Relaxed structures: P-4m2 InGaSb2(100) [zincblende (110)] on I-42d CuInSe2(101)

4 cells of InGaSb2(100) on 3 of CuInSe2(101), with [021] along [1-3-1]; the film is strained by +1.6% and −2.4% in the plane and −0.1% along its normal. The learned potential PET-MAD placed the film on the substrate, for up to three pairs of terminations. DFT then relaxed up to 6 Å on each side of the interface, with the rest of the substrate held and the rest of the film rigid, and the same atoms of each slab alone.

The interface (30 Cu, 20 Ga, 50 In, 40 Sb and 60 Se atoms), relaxed in r2SCAN+rVV10:
200
Lattice="8.6791 6.4874 0 -8.6791 6.4874 0 0 0 60.48" pbc="T T F"
Se 1.609 2.059 6.699
Se -1.284 8.546 6.699
Se 4.502 8.546 6.699
Cu 0.001 0.68 7.473
Cu -2.892 7.167 7.473
Cu 2.894 7.167 7.473
Cu 0.295 3.376 8.068
Cu -2.598 9.863 8.068
Cu 3.188 9.863 8.068
Se -4.482 5.729 8.247
Se 1.304 5.729 8.247
Se 7.09 5.729 8.247
In -5.903 7.874 8.891
In -0.117 7.874 8.891
In 5.669 7.874 8.891
Se -1.355 3.284 9.706
Se -4.248 9.772 9.706
Se 1.538 9.772 9.706
In -2.915 5.309 10.295
In 2.871 5.309 10.295
In -0.022 11.796 10.295
Se -7.224 7.289 11.097
Se -1.438 7.289 11.097
Se 4.348 7.289 11.097
Cu 0 2.654 11.589
Cu -2.893 9.141 11.589
Cu 2.893 9.141 11.589
Se -4.514 4.598 12.237
Se 1.272 4.598 12.237
Se -1.621 11.085 12.237
Cu -5.786 6.542 12.884
Cu 0 6.542 12.884
Cu 5.786 6.542 12.884
Se -1.446 1.922 13.375
Se -4.34 8.409 13.375
Se 1.446 8.409 13.375
In -2.893 3.944 14.179
In 2.893 3.944 14.179
In 0 10.431 14.179
Se -7.058 5.888 14.826
Se -1.272 5.888 14.826
Se 4.514 5.888 14.826
In 0 1.345 15.474
In -2.893 7.833 15.474
In 2.893 7.833 15.474
Se -4.34 3.368 16.277
Se 1.446 3.368 16.277
Se -1.446 9.855 16.277
Cu -5.786 5.234 16.768
Cu 0 5.234 16.768
Cu 5.786 5.234 16.768
Se -4.514 7.178 17.416
Se 1.272 7.178 17.416
Se 7.058 7.178 17.416
Cu -2.893 2.635 18.063
Cu 2.893 2.635 18.063
Cu 0 9.123 18.063
Se -1.447 4.502 18.554
Se 4.34 4.502 18.554
Se 1.446 10.989 18.554
In 0 0.037 19.358
In -2.893 6.524 19.358
In 2.893 6.524 19.358
Se 1.621 1.981 20.005
Se -1.272 8.469 20.005
Se 4.514 8.469 20.005
In 0 3.926 20.652
In -2.893 10.413 20.652
In 2.893 10.413 20.652
Se -4.34 5.948 21.456
Se 1.447 5.948 21.456
Se 7.233 5.948 21.456
Cu -5.786 7.814 21.947
Cu 0 7.814 21.947
Cu 5.786 7.814 21.947
Se -1.621 3.271 22.594
Se 4.165 3.271 22.594
Se 1.272 9.759 22.594
Cu -2.893 5.216 23.242
Cu 2.893 5.216 23.242
Cu 0 11.703 23.242
Se -7.233 7.082 23.733
Se -1.446 7.082 23.733
Se 4.339 7.082 23.733
In 0 2.617 24.537
In -2.893 9.104 24.537
In 2.893 9.104 24.537
Se -4.165 4.561 25.184
Se 1.621 4.561 25.184
Se -1.272 11.049 25.184
In -5.786 6.506 25.831
In 0 6.506 25.831
In 5.786 6.506 25.831
Se -1.468 2.061 26.618
Se 1.467 8.524 26.632
Se -4.349 8.521 26.651
Cu 2.918 3.926 27.119
Cu -0.041 10.326 27.123
Cu -3.012 3.844 27.205
Se -7.421 5.793 27.711
Se -1.709 5.831 27.686
Se 4.138 5.906 27.758
Cu 0.069 1.319 28.291
Cu -2.953 7.739 28.479
Cu 2.91 7.877 28.458
Se 1.469 3.192 28.899
Se -1.518 9.634 28.883
Se 4.41 9.638 29.151
In -0.007 5.263 29.551
In 5.872 5.31 29.594
In -5.901 5.142 29.711
Se 7.573 7.139 30.242
Se 1.49 7.205 30.256
Se -4.314 7.094 30.412
In 2.787 2.689 31.089
In -0.296 8.972 31.112
In -2.606 2.588 31.198
Se 4.698 4.391 31.72
Se -1.364 4.861 31.711
Se 1.315 10.99 31.787
In -4.118 6.554 33.237
In 0.024 12.801 33.287
Sb 2.253 7.984 33.36
Sb -1.844 8.171 33.462
Sb -6.489 8.066 33.602
In 4.172 6.077 33.711
In 0.117 6.203 33.75
Sb 6.366 7.812 33.708
Sb -4.268 4.576 35.424
Ga 2.277 9.385 35.604
Sb 0.181 11.075 35.602
Ga -1.948 9.539 35.748
Ga -2.178 2.978 35.775
Sb 0.056 4.393 35.821
Ga 2.25 2.94 35.883
Sb 4.443 4.385 35.854
In -4.218 6.148 37.807
In 0.106 6.247 37.94
Sb -2.078 7.973 37.913
Sb 2.261 8.037 37.915
In 0.064 12.684 37.893
In 4.39 6.239 37.953
Sb -6.409 7.884 38.009
Sb 6.573 7.968 37.964
Ga -2.078 2.983 40.144
Ga 2.262 2.983 40.144
Sb -4.248 4.511 40.144
Sb 0.092 4.511 40.144
Sb 4.431 4.511 40.144
Ga -2.078 9.471 40.144
Ga 2.262 9.471 40.144
Sb 0.092 10.999 40.144
In -4.247 6.221 42.365
In 0.092 6.221 42.365
In 4.432 6.221 42.365
Sb -6.417 7.981 42.365
Sb -2.078 7.981 42.365
Sb 2.262 7.981 42.365
Sb 6.601 7.981 42.365
In 0.092 12.708 42.365
Ga -2.078 2.983 44.586
Ga 2.262 2.983 44.586
Sb -4.248 4.511 44.586
Sb 0.092 4.511 44.586
Sb 4.431 4.511 44.586
Ga -2.078 9.471 44.586
Ga 2.262 9.471 44.586
Sb 0.092 10.999 44.586
In -4.247 6.221 46.808
In 0.092 6.221 46.808
In 4.432 6.221 46.808
Sb -6.417 7.981 46.807
Sb -2.078 7.981 46.807
Sb 2.262 7.981 46.807
Sb 6.601 7.981 46.807
In 0.092 12.708 46.808
Ga -2.078 2.983 49.029
Ga 2.262 2.983 49.029
Sb -4.248 4.511 49.029
Sb 0.092 4.511 49.029
Sb 4.431 4.511 49.029
Ga -2.078 9.471 49.029
Ga 2.262 9.471 49.029
Sb 0.092 10.999 49.029
Sb -6.418 7.927 51.191
Sb -2.079 7.927 51.191
Sb 2.261 7.927 51.191
Sb 6.6 7.927 51.191
In -4.245 6.14 51.356
In 0.094 6.14 51.356
In 4.434 6.14 51.356
In 0.094 12.628 51.356
Ga -2.08 3.424 52.907
Ga 2.259 3.424 52.907
Ga -2.08 9.911 52.907
Ga 2.259 9.911 52.907
Sb -4.249 4.649 53.783
Sb 0.09 4.649 53.783
Sb 4.43 4.649 53.783
Sb 0.09 11.136 53.783

The strained slab of P-4m2 InGaSb2(100) [zincblende (110)] alone (20 Ga, 20 In and 40 Sb atoms), relaxed in r2SCAN+rVV10:
80
Lattice="8.6791 6.4874 0 -8.6791 6.4874 0 0 0 33.6" pbc="T T F"
Sb -2.097 1.726 6.544
Sb 2.245 1.727 6.54
Sb -2.097 8.213 6.541
Sb 2.242 8.213 6.544
In 0.071 0.206 7.311
In -4.268 6.689 7.31
In 0.071 6.691 7.312
In 4.41 6.691 7.313
Ga -2.084 2.944 8.919
Ga 2.255 2.943 8.917
Ga -2.084 9.43 8.917
Ga 2.257 9.431 8.918
Sb -4.253 4.48 8.984
Sb 0.086 4.48 8.987
Sb 4.425 4.478 8.987
Sb 0.086 10.967 8.985
In -4.259 6.22 11.207
In 0.08 6.221 11.208
In 4.419 6.221 11.208
Sb -6.428 7.995 11.194
Sb -2.09 7.996 11.194
Sb 2.25 7.995 11.195
Sb 6.59 7.995 11.194
In 0.08 12.708 11.207
Ga -2.091 2.978 13.421
Ga 2.248 2.978 13.421
Sb -4.261 4.506 13.421
Sb 0.078 4.506 13.421
Sb 4.418 4.506 13.421
Ga -2.091 9.465 13.421
Ga 2.248 9.465 13.421
Sb 0.078 10.993 13.421
In -4.261 6.216 15.642
In 0.079 6.216 15.642
In 4.418 6.216 15.642
Sb -6.431 7.976 15.642
Sb -2.091 7.976 15.642
Sb 2.248 7.976 15.642
Sb 6.588 7.976 15.642
In 0.079 12.703 15.642
Ga -2.091 2.978 17.863
Ga 2.248 2.978 17.863
Sb -4.261 4.506 17.863
Sb 0.078 4.506 17.863
Sb 4.418 4.506 17.863
Ga -2.091 9.465 17.863
Ga 2.248 9.465 17.863
Sb 0.078 10.993 17.863
In -4.261 6.216 20.085
In 0.079 6.216 20.085
In 4.418 6.216 20.085
Sb -6.431 7.976 20.084
Sb -2.091 7.976 20.084
Sb 2.248 7.976 20.084
Sb 6.588 7.976 20.084
In 0.079 12.703 20.085
Ga -2.091 2.978 22.306
Ga 2.248 2.978 22.306
Sb -4.261 4.506 22.306
Sb 0.078 4.506 22.306
Sb 4.418 4.506 22.306
Ga -2.091 9.465 22.306
Ga 2.248 9.465 22.306
Sb 0.078 10.993 22.306
Sb -6.432 7.922 24.468
Sb -2.092 7.922 24.468
Sb 2.247 7.922 24.468
Sb 6.587 7.922 24.468
In -4.259 6.135 24.634
In 0.081 6.135 24.634
In 4.421 6.135 24.634
In 0.081 12.622 24.634
Ga -2.094 3.418 26.184
Ga 2.246 3.418 26.184
Ga -2.094 9.906 26.184
Ga 2.246 9.906 26.184
Sb -4.263 4.644 27.06
Sb 0.077 4.644 27.06
Sb 4.416 4.644 27.06
Sb 0.077 11.131 27.06

The interface (30 Cu, 20 Ga, 50 In, 40 Sb and 60 Se atoms), relaxed in r2SCAN+rVV10:
200
Lattice="8.6791 6.4874 0 -8.6791 6.4874 0 0 0 60.48" pbc="T T F"
Se 1.609 2.059 6.783
Se -1.284 8.546 6.783
Se 4.502 8.546 6.783
Cu 0.001 0.68 7.557
Cu -2.892 7.167 7.557
Cu 2.894 7.167 7.557
Cu 0.295 3.376 8.152
Cu -2.598 9.863 8.152
Cu 3.188 9.863 8.152
Se -4.482 5.729 8.331
Se 1.304 5.729 8.331
Se 7.09 5.729 8.331
In -5.903 7.874 8.975
In -0.117 7.874 8.975
In 5.669 7.874 8.975
Se -1.355 3.284 9.79
Se -4.248 9.772 9.79
Se 1.538 9.772 9.79
In -2.915 5.309 10.379
In 2.871 5.309 10.379
In -0.022 11.796 10.379
Se -7.224 7.289 11.181
Se -1.438 7.289 11.181
Se 4.348 7.289 11.181
Cu 0 2.654 11.673
Cu -2.893 9.141 11.673
Cu 2.893 9.141 11.673
Se -4.514 4.598 12.321
Se 1.272 4.598 12.321
Se -1.621 11.085 12.321
Cu -5.786 6.542 12.968
Cu 0 6.542 12.968
Cu 5.786 6.542 12.968
Se -1.446 1.922 13.459
Se -4.34 8.409 13.459
Se 1.446 8.409 13.459
In -2.893 3.944 14.263
In 2.893 3.944 14.263
In 0 10.431 14.263
Se -7.058 5.888 14.91
Se -1.272 5.888 14.91
Se 4.514 5.888 14.91
In 0 1.345 15.557
In -2.893 7.833 15.557
In 2.893 7.833 15.557
Se -4.34 3.368 16.361
Se 1.446 3.368 16.361
Se -1.446 9.855 16.361
Cu -5.786 5.234 16.852
Cu 0 5.234 16.852
Cu 5.786 5.234 16.852
Se -4.514 7.178 17.5
Se 1.272 7.178 17.5
Se 7.058 7.178 17.5
Cu -2.893 2.635 18.147
Cu 2.893 2.635 18.147
Cu 0 9.123 18.147
Se -1.447 4.502 18.638
Se 4.34 4.502 18.638
Se 1.446 10.989 18.638
In 0 0.037 19.442
In -2.893 6.524 19.442
In 2.893 6.524 19.442
Se 1.621 1.981 20.089
Se -1.272 8.469 20.089
Se 4.514 8.469 20.089
In 0 3.926 20.736
In -2.893 10.413 20.736
In 2.893 10.413 20.736
Se -4.34 5.948 21.54
Se 1.447 5.948 21.54
Se 7.233 5.948 21.54
Cu -5.786 7.814 22.031
Cu 0 7.814 22.031
Cu 5.786 7.814 22.031
Se -1.621 3.271 22.678
Se 4.165 3.271 22.678
Se 1.272 9.759 22.678
Cu -2.893 5.216 23.326
Cu 2.893 5.216 23.326
Cu 0 11.703 23.326
Se -7.233 7.082 23.817
Se -1.446 7.082 23.817
Se 4.339 7.082 23.817
In 0 2.617 24.62
In -2.893 9.104 24.62
In 2.893 9.104 24.62
Se -4.165 4.561 25.268
Se 1.621 4.561 25.268
Se -1.272 11.049 25.268
In -5.786 6.506 25.915
In 0 6.506 25.915
In 5.786 6.506 25.915
Se -1.495 2.086 26.679
Se -4.318 8.491 26.74
Se 1.449 8.549 26.696
Cu 2.986 3.929 27.145
Cu -0.075 10.331 27.229
Cu -3.037 3.87 27.307
Se -7.415 5.771 27.81
Se -1.696 5.814 27.819
Se 4.139 5.918 27.844
Cu 0.071 1.309 28.299
Cu 2.975 7.934 28.465
Cu -2.97 7.699 28.63
Se 1.521 3.156 28.875
Se -1.615 9.678 28.954
Se -4.305 3.236 29.268
In 0.063 5.208 29.634
In 5.824 5.361 29.753
In -6.01 5.168 29.921
Se 7.552 7.196 30.24
Se 1.429 7.277 30.163
Se -4.306 7.032 30.592
In 2.764 2.694 31.099
In -0.383 8.942 31.13
In -2.62 2.615 31.264
Se 4.63 4.423 31.901
Se -0.637 4.37 31.985
Se 1.111 11.007 31.991
Sb 2.195 7.713 33.255
Ga -4.258 6.733 33.385
Sb -1.883 7.937 33.397
Sb -6.611 7.979 33.515
Ga 0.028 12.745 33.479
Sb 6.347 7.587 33.626
Ga 4.157 6.079 33.732
Ga 0.042 6.166 33.732
Sb -4.354 4.827 35.47
In 2.233 9.351 35.541
In -2.251 2.987 35.732
In -2.031 9.531 35.721
Sb 0.14 11.264 35.744
In 2.143 3.006 35.878
Sb 4.371 4.642 35.907
Sb -0.047 4.69 35.9
Ga -4.305 6.169 37.858
Sb -2.164 7.769 37.92
Sb 2.189 7.816 37.927
Ga 0.021 6.284 38.016
Ga 4.323 6.254 38.011
Sb -6.485 7.696 37.993
Sb 6.496 7.764 37.961
Ga -0.006 12.721 37.967
In -2.156 2.98 40.178
In 2.183 2.98 40.178
Sb -4.326 4.74 40.177
Sb 0.013 4.74 40.177
Sb 4.353 4.74 40.177
In -2.156 9.467 40.178
In 2.183 9.467 40.178
Sb 0.014 11.228 40.177
Ga -4.326 6.23 42.399
Ga 0.013 6.23 42.399
Ga 4.353 6.23 42.399
Sb -6.496 7.758 42.399
Sb -2.157 7.758 42.399
Sb 2.183 7.758 42.399
Sb 6.522 7.758 42.399
Ga 0.013 12.717 42.399
In -2.156 2.98 44.62
In 2.183 2.98 44.62
Sb -4.326 4.74 44.62
Sb 0.013 4.74 44.62
Sb 4.353 4.74 44.62
In -2.156 9.467 44.62
In 2.183 9.467 44.62
Sb 0.014 11.228 44.62
Ga -4.326 6.23 46.841
Ga 0.013 6.23 46.841
Ga 4.353 6.23 46.841
Sb -6.496 7.758 46.841
Sb -2.157 7.758 46.841
Sb 2.183 7.758 46.841
Sb 6.522 7.758 46.841
Ga 0.013 12.717 46.841
In -2.156 2.98 49.063
In 2.183 2.98 49.063
Sb -4.326 4.74 49.062
Sb 0.013 4.74 49.062
Sb 4.353 4.74 49.062
In -2.156 9.467 49.063
In 2.183 9.467 49.063
Sb 0.014 11.228 49.062
Ga -4.322 6.176 51.34
Ga 0.018 6.176 51.34
Ga 4.358 6.176 51.34
Sb -6.493 7.714 51.277
Sb -2.154 7.714 51.277
Sb 2.186 7.714 51.277
Sb 6.525 7.714 51.277
Ga 0.018 12.663 51.34
In -2.164 3.437 52.95
In 2.176 3.437 52.95
In -2.164 9.924 52.95
In 2.176 9.924 52.95
Sb -4.334 4.959 53.72
Sb 0.006 4.958 53.72
Sb 4.345 4.959 53.72
Sb 0.006 11.446 53.72

The strained slab of P-4m2 InGaSb2(100) [zincblende (110)] alone (20 Ga, 20 In and 40 Sb atoms), relaxed in r2SCAN+rVV10:
80
Lattice="8.6791 6.4874 0 -8.6791 6.4874 0 0 0 33.6" pbc="T T F"
Sb -6.543 7.894 6.533
Sb -2.204 7.895 6.533
Sb 2.134 7.894 6.533
Sb 6.474 7.893 6.534
Ga -0.034 0.196 7.423
Ga -4.373 6.683 7.423
Ga -0.035 6.683 7.423
Ga 4.304 6.683 7.424
In -2.202 2.931 8.939
In 2.138 2.931 8.939
In -2.202 9.418 8.938
In 2.137 9.418 8.939
Sb -4.372 4.699 9.158
Sb -0.032 4.698 9.158
Sb 4.307 4.698 9.158
Sb -0.032 11.186 9.158
Ga -4.373 6.239 11.344
Ga -0.033 6.24 11.344
Ga 4.306 6.239 11.344
Sb -6.542 7.778 11.26
Sb -2.203 7.778 11.26
Sb 2.137 7.778 11.26
Sb 6.476 7.778 11.26
Ga -0.033 12.727 11.344
In -2.205 2.968 13.526
In 2.134 2.968 13.526
Sb -4.375 4.728 13.526
Sb -0.036 4.728 13.526
Sb 4.304 4.728 13.526
In -2.205 9.455 13.526
In 2.134 9.455 13.526
Sb -0.036 11.215 13.526
Ga -4.376 6.218 15.747
Ga -0.036 6.218 15.747
Ga 4.303 6.218 15.747
Sb -6.545 7.746 15.747
Sb -2.206 7.746 15.747
Sb 2.134 7.746 15.747
Sb 6.473 7.746 15.747
Ga -0.036 12.705 15.747
In -2.205 2.968 17.968
In 2.134 2.968 17.968
Sb -4.375 4.728 17.968
Sb -0.036 4.728 17.968
Sb 4.304 4.728 17.968
In -2.205 9.455 17.968
In 2.134 9.455 17.968
Sb -0.036 11.215 17.968
Ga -4.376 6.218 20.189
Ga -0.036 6.218 20.189
Ga 4.303 6.218 20.189
Sb -6.545 7.746 20.189
Sb -2.206 7.746 20.189
Sb 2.134 7.746 20.189
Sb 6.473 7.746 20.189
Ga -0.036 12.705 20.189
In -2.205 2.968 22.411
In 2.134 2.968 22.411
Sb -4.375 4.728 22.41
Sb -0.036 4.728 22.41
Sb 4.304 4.728 22.41
In -2.205 9.455 22.411
In 2.134 9.455 22.411
Sb -0.036 11.215 22.41
Sb -6.542 7.702 24.625
Sb -2.203 7.702 24.625
Sb 2.137 7.702 24.625
Sb 6.476 7.702 24.625
Ga -4.371 6.163 24.688
Ga -0.031 6.163 24.688
Ga 4.308 6.163 24.688
Ga -0.031 12.651 24.688
In -2.213 3.425 26.298
In 2.127 3.425 26.298
In -2.213 9.912 26.298
In 2.127 9.912 26.298
Sb -4.383 4.946 27.068
Sb -0.044 4.946 27.068
Sb 4.296 4.946 27.068
Sb -0.043 11.434 27.068

The interface (30 Cu, 20 Ga, 50 In, 40 Sb and 60 Se atoms), relaxed in r2SCAN+rVV10:
200
Lattice="8.6791 6.4874 0 -8.6791 6.4874 0 0 0 60.48" pbc="T T F"
Se -4.401 5.8 6.706
Se 1.385 5.8 6.706
Se 7.171 5.8 6.706
Se -1.185 3.359 7.874
Se -4.078 9.846 7.874
Se 1.708 9.846 7.874
In -5.349 7.661 8.082
In 0.437 7.661 8.082
In 6.223 7.661 8.082
In -2.87 5.156 8.649
In 2.916 5.156 8.649
In 0.023 11.643 8.649
Se -7.359 7.267 9.609
Se -1.573 7.267 9.609
Se 4.214 7.267 9.609
Cu -0.144 2.715 9.931
Cu -3.037 9.202 9.931
Cu 2.749 9.202 9.931
Se -4.494 4.567 10.644
Se 1.292 4.567 10.644
Se -1.601 11.055 10.644
Cu -5.768 6.517 11.273
Cu 0.018 6.517 11.273
Cu 5.804 6.517 11.273
Se -1.458 1.921 11.8
Se -4.351 8.408 11.8
Se 1.434 8.408 11.8
In -2.893 3.944 12.595
In 2.893 3.944 12.595
In 0 10.431 12.595
Se -7.058 5.888 13.242
Se -1.272 5.888 13.242
Se 4.514 5.888 13.242
In 0 1.345 13.89
In -2.893 7.833 13.89
In 2.893 7.833 13.89
Se -4.34 3.368 14.694
Se 1.446 3.368 14.694
Se -1.446 9.855 14.694
Cu -5.786 5.234 15.184
Cu 0 5.234 15.184
Cu 5.786 5.234 15.184
Se -4.514 7.178 15.832
Se 1.272 7.178 15.832
Se 7.058 7.178 15.832
Cu -2.893 2.635 16.479
Cu 2.893 2.635 16.479
Cu 0 9.123 16.479
Se -1.447 4.502 16.97
Se 4.34 4.502 16.97
Se 1.446 10.989 16.97
In 0 0.037 17.774
In -2.893 6.524 17.774
In 2.893 6.524 17.774
Se 1.621 1.981 18.421
Se -1.272 8.469 18.421
Se 4.514 8.469 18.421
In 0 3.926 19.069
In -2.893 10.413 19.069
In 2.893 10.413 19.069
Se -4.34 5.948 19.872
Se 1.447 5.948 19.872
Se 7.233 5.948 19.872
Cu -5.786 7.814 20.363
Cu 0 7.814 20.363
Cu 5.786 7.814 20.363
Se -1.621 3.271 21.011
Se 4.165 3.271 21.011
Se 1.272 9.759 21.011
Cu -2.893 5.216 21.658
Cu 2.893 5.216 21.658
Cu 0 11.703 21.658
Se -7.233 7.082 22.149
Se -1.446 7.082 22.149
Se 4.339 7.082 22.149
In 0 2.617 22.953
In -2.893 9.104 22.953
In 2.893 9.104 22.953
Se -4.165 4.561 23.6
Se 1.621 4.561 23.6
Se -1.272 11.049 23.6
In -5.786 6.506 24.248
In 0 6.506 24.248
In 5.786 6.506 24.248
Se -1.446 2.041 25.051
Se -4.339 8.528 25.051
Se 1.447 8.528 25.051
Cu -2.893 3.907 25.542
Cu 2.893 3.907 25.542
Cu 0 10.395 25.542
Se -7.407 5.852 26.189
Se -1.621 5.852 26.189
Se 4.165 5.851 26.189
Cu -0.044 1.28 26.875
Cu -2.885 7.808 26.854
Cu 2.828 7.75 26.876
Se 1.401 3.169 27.277
Se 4.36 9.571 27.278
Se -1.385 9.633 27.364
In -5.744 5.126 28.042
In -0.009 5.188 28.136
In 5.843 5.175 28.056
Se -4.203 7.103 28.761
Se 1.54 7.193 28.844
Se 7.467 7.056 28.869
In 2.878 2.598 29.349
In -2.911 2.498 29.401
In -0.043 9.144 29.596
Se 4.199 4.757 30.015
Se -1.57 4.617 30.15
Se 1.686 11.042 30.243
Cu 3.251 6.928 30.449
Cu -8.39 6.46 30.659
Cu -3.226 6.273 30.823
Se -1.941 8.475 31.26
Se 1.369 1.994 31.355
Cu -4.893 4.281 31.479
Cu 0.129 3.933 31.619
Se 4.506 8.489 31.645
Cu -3.174 10.376 31.784
Sb -4.094 5.848 33.312
Sb 0.2 12.073 33.299
Sb 0.352 5.593 33.444
In 2.65 7.137 33.621
Sb 4.735 5.316 33.681
In -6.38 7.387 33.667
In -1.744 7.367 33.678
In 6.718 7.226 33.826
Sb 2.443 9.216 35.531
Sb -1.888 2.833 35.644
Ga -4.093 4.307 35.557
Ga 0.22 10.754 35.619
Sb 2.422 2.687 35.793
Ga 0.347 4.305 35.751
Sb -1.869 9.146 35.803
Ga 4.622 4.125 35.967
In 2.448 7.55 37.847
Sb -4.086 5.678 37.885
In 6.804 7.521 37.865
Sb 0.252 12.167 37.905
Sb 0.313 5.735 37.973
Sb 4.614 5.772 38.009
In -6.262 7.422 37.964
In -1.898 7.408 37.979
Sb -1.897 2.691 40.148
Sb 2.442 2.691 40.148
Ga -4.067 4.219 40.148
Ga 0.272 4.219 40.148
Ga 4.612 4.219 40.148
Sb -1.897 9.178 40.148
Sb 2.442 9.178 40.148
Ga 0.272 10.706 40.148
Sb -4.067 5.708 42.369
Sb 0.273 5.708 42.369
Sb 4.612 5.708 42.369
In -6.237 7.468 42.369
In -1.897 7.468 42.369
In 2.442 7.468 42.369
In 6.782 7.468 42.369
Sb 0.273 12.196 42.369
Sb -1.897 2.691 44.59
Sb 2.442 2.691 44.59
Ga -4.067 4.219 44.59
Ga 0.272 4.219 44.59
Ga 4.612 4.219 44.59
Sb -1.897 9.178 44.59
Sb 2.442 9.178 44.59
Ga 0.272 10.706 44.59
Sb -4.067 5.708 46.811
Sb 0.273 5.708 46.811
Sb 4.612 5.708 46.811
In -6.237 7.468 46.811
In -1.897 7.468 46.811
In 2.442 7.468 46.811
In 6.782 7.468 46.811
Sb 0.273 12.196 46.811
Sb -1.897 2.691 49.033
Sb 2.442 2.691 49.033
Ga -4.067 4.219 49.032
Ga 0.272 4.219 49.032
Ga 4.612 4.219 49.032
Sb -1.897 9.178 49.033
Sb 2.442 9.178 49.033
Ga 0.272 10.706 49.032
Sb -4.068 5.762 51.195
Sb 0.271 5.762 51.195
Sb 4.611 5.762 51.195
Sb 0.271 12.25 51.195
In -6.234 7.549 51.36
In -1.895 7.549 51.36
In 2.445 7.549 51.36
In 6.784 7.549 51.36
Ga -4.07 3.778 52.911
Ga 0.27 3.778 52.911
Ga 4.609 3.778 52.911
Ga 0.27 10.266 52.911
Sb -1.899 2.553 53.787
Sb 2.441 2.553 53.787
Sb -1.899 9.04 53.787
Sb 2.441 9.04 53.787
